Relaxed crystal structures

Mg2V2O7 (C2/m), relaxed in r2SCAN+U:
{"group": "C2/m", "cell": {"a": 6.361, "b": 8.619, "c": 4.946, "beta": 102.35}, "sites": [["Mg", "4h", 0, 0.3151, 0.5], ["V", "4i", 0.2457, 0, 0.8956], ["O", "2a", 0, 0, 0], ["O", "4i", 0.4192, 0, 0.222], ["O", "8j", 0.2299, 0.165, 0.7059]]}

Ac2Mg2O5 (Ima2), relaxed in r2SCAN+U:
{"group": "Ima2", "cell": {"a": 16.286, "b": 5.74, "c": 5.594}, "sites": [["Ac", "8c", 0.1096, 0.0131, 0.499], ["Mg", "4a", 0, 0, 0.0032], ["Mg", "4b", 0.25, 0.9345, 0.9618], ["O", "8c", 0.9913, 0.2538, 0.2498], ["O", "8c", 0.1392, 0.056, 0.0213], ["O", "4b", 0.25, 0.8792, 0.6108]]}

MgHfO3 (R3c), relaxed in r2SCAN+U:
{"group": "R3c", "cell": {"a": 5.262, "c": 14.206}, "sites": [["Mg", "6a", 0, 0, 0.286], ["Hf", "6a", 0, 0, -0.0034], ["O", "18b", 0.0345, 0.3618, 0.0599]]}
